Relaxed structures: amorphous Ga37Sn30Si22Ge11 oxide

A learned potential made each cell by melting and quenching, and DFT then relaxed it at 0 K.

A cell of the glass, with its volume free (Ga14Ge4O67Si8Sn11), relaxed in r2SCAN+rVV10:
104
Lattice="11.1221 0 0 0 11.1221 0 0 0 11.1221" pbc="T T T"
O 4.741 8.66 0.133
O 6.238 0.244 0.175
O 10.894 2.436 0.303
Si 0.322 10.075 0.271
O 5.218 3.358 0.398
Sn 3.373 2.232 0.521
Ge 4.625 6.962 0.485
O 1.672 9.21 0.471
O 7.525 4.666 0.59
Ga 8.34 9.312 0.866
O 8.181 7.57 1.289
O 2.017 3.405 1.421
O 2.117 0.884 1.611
O 2.999 7.208 1.636
O 10.927 10.803 1.593
Sn 2.6 5.223 1.736
O 5.597 6.283 1.757
O 4.544 1.409 1.931
Si 2.054 8.544 1.901
Ga 6.357 0.728 1.957
Sn 0.235 1.591 1.993
Sn 6.037 4.356 2.011
O 7.893 10.612 2.102
O 0.624 8.077 2.514
O 6.815 2.538 2.622
O 9.589 1.518 2.948
O 4.072 4.372 2.907
O 0.991 5.363 2.905
O 2.903 9.447 2.909
Sn 3.471 0.165 3.04
O 5.549 10.893 3.494
Ga 8.805 11.113 3.693
O 0.607 2.396 3.81
Ga 1.069 4.069 4.249
O 6.367 4.746 4.193
Sn 0.52 7.044 4.158
O 5.95 7.885 4.298
Ga 7.248 2.761 4.423
O 8.971 3.664 4.438
O 2.389 6.698 4.629
Ga 6.241 9.599 4.64
O 3.121 0.866 4.813
Ga 10.068 1.927 4.828
O 8.134 9.678 4.789
Sn 4.424 4.217 4.876
O 8.56 6.364 4.911
O 10.384 11.094 4.976
O 8.146 1.297 5.058
O 10.931 5.283 5.061
Ga 6.691 6.494 5.082
Si 9.311 5.003 5.248
O 5.513 2.576 5.334
O 2.54 3.689 5.323
O 11.058 8.25 5.533
Ga 4.607 1.015 5.878
O 4.449 5.911 5.888
Si 3.203 7.017 5.979
O 3.875 8.468 5.987
Sn 9.715 9.552 6.059
O 5.467 10.485 6.236
O 0.009 2.769 6.284
Ga 1.946 2.482 6.722
O 9.019 4.628 6.842
O 6.837 6.357 7.011
O 2.19 6.92 7.249
O 3.607 1.737 7.29
O 8.835 8.234 7.349
Ge 4.518 9.369 7.372
O 10.807 6.071 7.718
Ga 8.632 6.309 7.703
O 1.257 0.941 7.856
O 1.67 3.95 7.918
Sn 10.775 4.051 7.854
O 3.05 9.969 8.05
O 10.093 10.434 7.992
Si 0.98 6.885 8.338
O 5.264 7.983 8.287
O 4.217 5.182 8.408
Ge 5.744 6.052 8.455
Ga 2.944 0.554 8.601
Si 11.068 0.443 8.676
O 6.914 4.709 8.817
O 10.198 1.783 8.926
O 0.359 8.264 8.868
O 5.56 10.395 8.91
O 5.971 1.878 9.139
Sn 9.532 8.655 9.207
Ge 2.791 4.711 9.339
O 8.782 6.757 9.526
O 9.911 4.132 9.619
O 1.57 5.979 9.58
Si 5.502 0.555 9.918
O 2.814 3.075 9.931
Ga 5.968 8.817 9.876
O 7.757 9.265 10.148
O 0.564 11.014 10.073
O 3.841 0.715 10.238
Sn 6.77 3.347 10.206
O 6.053 6.713 10.217
Si 9.798 2.655 10.303
O 8.313 2.238 10.716
O 3.611 5.511 11.07
Ga 7.8 6.395 11.11
O 10.086 9.204 11.065

A cell of the glass, with its volume free (Ga12Ge4O64Si8Sn11), relaxed in r2SCAN+rVV10:
99
Lattice="10.9045 0 0 0 10.9045 0 0 0 10.9045" pbc="T T T"
O 8.526 9.028 0.072
O 4.217 5.34 0.245
O 2.593 0.747 0.315
O 9.828 2.934 0.298
O 3.017 7.969 0.431
Ga 6.088 2.782 0.582
O 6.846 4.429 0.651
O 1.132 5.639 0.749
Si 6.817 6.01 0.814
O 10.379 0.392 1.018
Sn 2.991 6.244 1.432
Si 10.267 1.936 1.521
Sn 10.238 6.393 1.542
O 8.202 6.515 1.587
O 7.785 10.786 1.714
O 5.784 6.782 1.843
Sn 9.508 9.658 1.826
Ge 3.051 0.316 1.901
O 0.83 2.559 1.857
O 10.843 8.223 1.851
O 4.424 10.165 2.139
O 6.159 2.116 2.327
O 3.465 2.019 2.424
O 2.818 4.697 2.655
O 9.308 2.12 2.809
Ge 2.104 3.165 2.776
O 1.679 10.667 2.782
Ga 7.701 1.315 2.96
O 3.089 7.299 3.104
O 10.312 5.427 3.23
Ga 6.946 7.259 3.239
O 8.225 8.61 3.366
Ga 4.157 8.857 3.351
Ga 4.883 2.394 3.653
O 10.089 10.254 3.827
O 5.138 4.153 4.113
O 7.407 5.659 4.247
O 5.579 8.109 4.336
O 7.427 0.163 4.438
O 2.058 2.8 4.486
Sn 1.175 9.97 4.525
Ga 9.349 5.762 4.702
O 4.617 1.035 4.792
O 7.397 2.943 4.833
Si 6.551 4.362 4.84
Ge 8.641 9.733 4.769
Sn 2.234 7.103 4.942
O 3.1 9.102 4.878
O 0.611 8.155 5.031
O 1.42 5.323 5.065
O 9.129 7.391 5.55
Si 1.934 3.904 5.649
Ga 5.936 0.266 5.663
O 1.463 0.407 5.908
Ga 5.074 8.034 6.139
O 9.4 4.635 6.166
O 7.536 9.241 6.152
O 9.583 10.661 6.34
O 3.605 6.898 6.431
O 0.641 3.265 6.54
O 6.459 4.492 6.486
O 3.162 4.089 6.637
Ga 7.593 2.841 6.74
Sn 0.013 1.242 6.85
O 5.143 9.782 6.85
O 6.861 1.092 7.047
Ge 8.161 7.59 6.97
O 6.373 7.15 7.16
Si 10.545 4.43 7.271
O 9.277 2.24 7.405
O 0.692 5.655 7.616
Ga 3.151 5.552 7.727
Sn 8.126 10.552 7.767
O 8.51 6.239 8.145
O 8.769 8.678 8.282
Sn 6.677 5.401 8.353
Si 4.989 9.997 8.506
O 7.447 3.551 8.596
O 4.015 0.35 8.705
O 0.744 1.297 8.677
O 4.733 4.991 8.702
O 10.292 4.029 8.866
O 2.425 6.744 9.076
O 4.329 8.61 9.061
O 6.503 10.165 9.135
O 1.781 9.275 9.345
Sn 2.186 0.281 9.418
O 8.995 0.439 9.362
O 2.422 4.199 9.431
Sn 8.908 2.507 9.545
Sn 0.768 5.442 9.658
Si 2.897 8.166 9.745
Ga 8.616 7.56 9.814
Si 3.957 4.236 10.013
O 6.925 6.6 10.15
O 10.058 6.516 10.383
O 4.578 2.841 10.455
O 7.277 1.707 10.616
Ga 7.682 10.763 10.727

A cell of the glass, with its volume free (Ga14Ge4O65Si8Sn10), relaxed in r2SCAN+rVV10:
101
Lattice="11.002 0 0 0 11.002 0 0 0 11.002" pbc="T T T"
Ge 0.01 8.287 0.278
Si 5.011 0.882 0.44
O 6.628 0.9 0.408
Ga 2.221 2.706 0.654
O 0.725 9.814 0.728
Ga 10.1 3.931 0.939
Sn 10.968 0.58 1
O 9.81 2.123 1.546
Sn 7.788 2.153 1.509
O 0.888 4.009 1.486
Ga 7.107 8.667 1.519
O 10.751 7.222 1.68
O 1.778 1.179 1.793
O 6.102 3.257 1.837
O 8.268 10.037 1.841
Sn 6.929 5.292 1.893
O 4.518 0.9 2.01
O 8.629 4.252 2.004
O 8.002 7.07 2.007
O 5.521 8.042 2.01
O 3.115 9.112 2.215
O 3.131 3.583 2.3
Ga 2.943 10.865 2.371
Ga 4.637 2.664 2.796
Si 1.69 4.202 2.911
Ge 9.536 7.325 2.907
O 10.701 0.198 3.137
Si 4.383 8.522 3.062
O 7.689 1.283 3.393
O 1.65 5.702 3.403
O 6.164 5.142 3.641
Sn 8.868 10.539 3.689
O 3.981 7.18 3.852
O 5.007 9.79 3.947
O 1.072 3.179 4.01
O 9.548 5.92 3.983
O 9.451 8.647 3.996
O 2.742 0.395 4.144
Sn 0.906 1.168 4.501
O 4.954 2.071 4.47
Ga 6.764 2.019 4.892
Sn 2.348 6.853 4.892
Sn 7.242 5.567 5.204
O 6.615 7.472 5.187
O 2.366 8.825 5.242
O 7.797 3.492 5.323
Sn 4.416 0.062 5.36
O 10.214 1.644 5.539
Si 10.158 5.98 5.538
O 8.452 10.718 5.607
O 0.455 6.88 5.696
O 10.573 4.412 5.916
O 2.635 4.96 5.858
O 0.507 10.471 5.856
O 1.958 2.058 6.03
Ga 1.293 3.746 6.135
O 6.128 0.894 6.246
Ga 9.313 3.081 6.259
O 8.78 6.099 6.382
O 5.817 4.996 6.482
Ge 5.494 7.777 6.467
Si 1.792 9.643 6.487
O 3.843 7.145 6.578
O 5.496 9.515 6.613
Ga 10.051 0.196 6.842
O 2.989 10.808 6.867
Ga 7.123 10.475 6.992
Ga 3.47 5.524 7.374
Ga 2.148 1.399 7.733
O 9.026 2.289 7.876
O 1.447 8.945 7.879
O 8.82 10.266 7.938
Si 6.092 5.442 8.008
O 6.189 7.07 7.987
O 0.959 3.48 8.076
O 0.407 0.804 8.152
O 3.596 2.338 8.319
O 2.088 6.099 8.448
O 7.378 4.737 8.662
O 4.628 4.866 8.658
O 6.487 10.397 8.851
Ga 2.294 7.883 9.079
Sn 10.473 2.295 9.212
O 4.104 8.271 9.289
Ga 1.269 4.785 9.434
Si 4.131 3.209 9.57
O 5.751 3.077 9.816
Ge 5.331 9.362 9.787
Sn 8.362 10.075 9.883
Si 7.03 4.028 10.084
O 10.602 4.26 10.157
O 2.799 4.013 10.304
O 9.531 0.601 10.426
O 1.195 7.346 10.442
O 9.492 8.545 10.451
O 0.86 1.857 10.607
O 8.221 3.129 10.687
O 6.827 8.837 10.684
O 4.462 10.521 10.778
O 3.946 2.045 10.901
O 6.593 5.328 10.991

A cell of the glass, with its volume free (Ga14Ge4O67Si8Sn11), relaxed in r2SCAN+rVV10:
104
Lattice="11.1475 0 0 0 11.1475 0 0 0 11.1475" pbc="T T T"
Ga 9.677 3.473 0.063
O 9.619 5.401 0.158
O 9.555 10.568 0.179
O 8.363 2.238 0.265
O 0.43 8.146 0.332
Ga 5.215 10.253 0.345
O 6.482 0.428 0.897
O 3.344 10.186 0.875
O 0.065 2.937 1
Si 8.405 6.091 1.022
O 4.854 5.663 1.104
Ge 0.838 6.609 1.091
O 5.774 8.626 1.147
Sn 8.545 0.571 1.335
O 2.525 7.137 1.414
O 2.677 3.671 1.587
Sn 4.799 3.561 1.65
O 8.803 7.45 1.783
O 1.501 0.8 1.852
O 8.067 4.808 1.937
Si 0.361 1.875 2.214
O 11.106 6.033 2.458
Sn 3.156 0.063 2.646
O 10.124 1.111 2.602
O 4.332 1.653 2.575
Ga 3.798 6.313 2.636
O 6.504 2.91 2.655
Si 5.62 8.771 2.835
O 5.034 10.319 2.936
O 7.781 0.242 3.089
Ga 6.057 1.015 3.203
Si 7.549 4.041 3.271
O 4.335 4.585 3.336
Ge 8.728 8.226 3.344
O 4.544 7.752 3.396
O 9.744 9.605 3.458
O 0.808 2.675 3.596
O 7.036 8.581 3.597
Sn 2.484 3.891 3.662
O 2.216 5.852 3.87
O 8.71 3.197 3.987
O 1.261 8.601 3.997
O 6.822 5.186 4.135
Ga 9.44 0.128 4.163
Sn 0.458 6.813 4.22
O 9.527 7.072 4.458
O 2.457 11.068 4.541
O 5.948 0.764 4.98
O 0.028 0.102 5.165
O 2.904 2.852 5.236
Ge 1.186 9.873 5.162
Sn 1.388 1.663 5.543
O 8.587 0.931 5.578
Ga 9.234 3.106 5.723
Ga 7.101 5.263 5.898
Si 7.081 0.397 6.039
O 8.985 4.959 6.045
O 0.411 6.043 6.056
O 10.953 2.735 6.233
O 10.454 8.484 6.537
Sn 9.438 6.817 6.612
O 7.216 10.046 6.655
O 6.499 3.858 6.839
O 7.317 6.883 6.785
O 1.608 9.618 6.822
O 2.742 7.008 7.217
O 6.618 1.237 7.374
Si 1.475 6.05 7.367
O 4.567 9.55 7.443
O 1.682 1.705 7.535
O 8.797 2.694 7.522
Si 7.183 2.712 7.724
O 1.678 4.472 7.653
Ga 3.064 8.735 7.831
O 4.281 2.822 8.14
Ga 0.181 8.882 8.137
Sn 10.918 2.348 8.281
Sn 6.224 9.985 8.389
Ge 2.624 3.152 8.472
O 0.479 6.746 8.505
O 9.068 6.376 8.62
Ga 7.229 6.66 8.687
O 10.32 0.74 9.148
O 9.831 9.31 9.061
O 5.69 5.671 9.237
O 1.762 9.174 9.187
O 6.823 2.933 9.283
O 6.559 8.252 9.389
O 10.234 3.842 9.451
Ga 5.054 3.901 9.471
O 7.767 11.073 9.465
Ga 10.516 5.711 9.62
O 1.39 2.61 9.72
Si 9.365 10.702 9.698
O 5.254 11.093 9.847
O 3.228 4.318 9.922
O 3.961 8.129 10.185
Ga 6.51 1.433 10.396
Sn 5.441 6.994 10.837
O 0.919 5.45 10.91
O 7.335 6.422 11.041
O 5.225 2.792 11.065
Ga 1.822 3.808 11.088
Sn 2.299 8.722 11.054

A cell of the glass, with its volume free (Ga12Ge4O64Si8Sn11), relaxed in r2SCAN+rVV10:
99
Lattice="10.8708 0 0 0 10.8708 0 0 0 10.8708" pbc="T T T"
Sn 0.463 4.246 0.004
O 6.989 0.739 0.244
O 4.389 1.814 0.161
O 7.54 3.377 0.305
Ga 5.662 3.195 0.388
Ga 7.914 5.185 0.512
Ga 5.067 0.133 0.58
Ga 7.908 8.238 0.726
Ga 10.209 10.013 1.008
O 2.766 10.482 0.951
O 9.771 8.012 1.127
O 9.613 5.181 1.221
O 6.976 6.546 1.304
Sn 4.859 6.617 1.332
O 0.041 2.956 1.446
O 5.035 4.638 1.466
O 4.887 8.484 1.871
O 5.993 2.481 2.214
O 7.374 9.199 2.18
O 9.334 0.31 2.275
O 5.514 0.036 2.371
Sn 7.538 1.248 2.388
O 0.601 9.846 2.36
Si 2.044 10.589 2.434
O 0.733 5.373 2.52
Ge 10.112 3.936 2.691
O 3.475 6.391 2.738
Sn 10.244 6.969 2.766
Si 5.884 9.349 2.787
O 1.947 1.251 2.87
O 2.762 4 2.878
O 8.558 3.031 3.202
Sn 4.846 3.731 3.255
Si 2.151 5.697 3.331
O 1.27 7.391 3.588
O 2.757 9.701 3.608
O 9.425 5.347 3.79
Ge 2.037 2.68 3.863
O 9.315 8.263 3.914
O 0.275 3.186 4.088
O 7.718 0.418 4.24
Sn 9.545 10.198 4.166
O 3.872 2.362 4.361
O 6.183 4.483 4.429
Si 1.776 8.685 4.436
O 5.75 9.179 4.385
Sn 8.105 4.305 4.895
O 2.158 5.312 4.909
O 10.493 0.815 5.242
O 0.538 9.451 5.161
O 1.849 2.454 5.685
O 2.675 8.099 5.666
Sn 6.586 10.38 5.721
O 4.71 6.477 5.756
Ge 10.791 2.469 5.864
O 5.606 1.16 6.043
O 8.483 9.765 6.066
Sn 3.724 1.624 6.224
O 9.344 3.399 6.194
Ga 2.942 6.255 6.24
O 7.484 5.629 6.284
O 2.689 10.783 6.445
Si 5.873 5.775 6.583
Ga 0.731 10.776 6.593
Ga 3.695 9.223 6.725
O 5.253 4.324 7.035
O 5.484 9.388 7.123
O 0.374 1.653 7.487
Ge 9.065 9.405 7.719
O 2.217 5.866 7.848
O 9.161 7.697 7.904
O 6.066 6.717 7.954
O 10.68 9.981 7.957
O 4.117 2.33 8.08
Si 5.454 3.377 8.323
O 3.498 8.264 8.26
O 6.909 2.69 8.36
O 7.717 10.353 8.498
Ga 7.843 6.694 8.562
Sn 5.36 8.356 9.065
O 2.571 0.201 9.215
Ga 0.051 1.703 9.35
Ga 8.327 3.256 9.401
O 10.182 3.549 9.398
Sn 2.409 6.989 9.446
O 8.139 5.217 9.526
O 9.046 1.404 9.655
Ga 3.166 1.882 9.671
O 5.077 4.065 9.716
O 7.135 7.893 9.915
Si 8.036 0.171 9.965
O 1.59 2.708 10.007
O 5.067 10.013 9.993
O 1.612 8.646 10.234
O 4.275 7.005 10.343
Si 1.887 10.215 10.39
O 0.438 0.128 10.631
O 8.805 9.813 10.688
O 1.572 5.81 10.776

A cell of the glass, with its volume free (Ga14Ge4O67Si8Sn11), relaxed in r2SCAN+rVV10:
104
Lattice="11.0805 0 0 0 11.0805 0 0 0 11.0805" pbc="T T T"
Ga 6.356 5.647 0.215
O 5.141 9.84 0.178
Ge 1.421 0.785 0.47
Ge 2.336 5.56 0.478
O 4.575 1.613 0.59
O 0.569 5.665 0.796
O 5.735 4.05 0.902
Ga 6.762 8.94 0.87
O 9.034 1.435 0.964
O 5.855 7.261 1.131
O 2.512 10.604 1.121
O 8.713 8.528 1.171
O 2.973 3.965 1.323
O 0.547 8.734 1.312
Sn 4.555 0.001 1.659
O 10.153 3.696 1.702
O 0.514 1.482 1.769
Si 10.083 2.091 1.945
Si 10.801 5.103 2.07
O 2.784 6.442 2.192
Ga 4.577 4.097 2.335
O 6.35 10.099 2.342
O 9.681 6.202 2.494
Ga 1.834 9.229 2.534
Ga 4.647 7.302 2.56
Sn 10.132 8.102 2.568
O 3.645 8.834 2.97
O 0.804 4.986 3.305
O 5.019 5.619 3.316
O 4.111 0.436 3.485
O 9.578 1.85 3.463
Si 1.786 6.26 3.551
O 0.892 7.64 3.591
O 9.461 9.613 3.567
O 4.549 2.968 3.705
O 6.162 7.753 3.884
O 1.404 10.324 3.898
Ga 6.43 9.554 4.1
O 7.789 4.904 4.623
Sn 3.188 10.25 4.713
Sn 6.197 6.024 4.874
O 2.658 6.051 4.892
Ge 10.238 1.788 5.041
O 0.843 2.233 5.113
Si 9.324 9.925 5.162
Si 4.613 2.976 5.267
O 7.685 10.135 5.316
O 5.098 9.909 5.409
O 10.037 0.205 5.696
O 5.411 1.803 5.942
O 5.258 4.385 5.868
O 3.08 3.221 5.985
O 10.016 8.71 5.955
O 2.772 0.634 6.137
O 9.378 2.858 6.102
Ge 8.64 4.423 6.061
Si 1.939 2.022 6.265
O 9.887 5.628 6.303
O 2.462 9.088 6.305
Ga 2.614 5.159 6.459
Sn 5.937 0.088 6.712
O 6.182 6.632 6.746
Ga 0.596 8.722 6.685
O 1.071 4.519 7.235
O 0.784 7.029 7.428
O 7.623 4.38 7.512
Si 10.987 5.68 7.487
O 7.488 0.911 7.574
Ga 2.616 10.46 7.659
O 1.392 1.954 7.781
O 3.776 5.629 7.791
O 0.75 10.289 7.778
Sn 5.611 4.561 7.902
O 6.792 9.654 7.972
O 4.429 10.94 8.099
Sn 6.711 7.647 8.377
O 8.566 6.837 8.564
O 9.295 10.232 8.633
Si 7.814 10.817 8.672
Ga 10.735 0.219 8.854
O 4.718 3.11 8.883
O 10.381 4.883 8.852
O 4.776 8.07 8.884
Sn 0.745 3.273 9.149
Ga 8.465 4.952 9.272
Ga 3.687 6.659 9.347
O 10.273 1.962 9.397
O 6.188 5.825 9.364
O 2.683 9.729 9.451
Ga 4.548 9.786 9.56
O 10.758 7.999 9.707
O 7.71 3.462 9.963
O 2.089 4.473 9.963
O 7.453 0.349 10.112
O 7.27 8.539 10.172
Ga 8.397 1.91 10.435
O 2.052 1.98 10.434
Sn 9.029 7.629 10.447
O 2.324 7.213 10.535
Sn 1.198 8.883 10.479
O 0.389 10.795 10.549
Sn 3.945 3.217 10.703
O 4.082 5.566 10.801
O 8.272 5.846 11.025
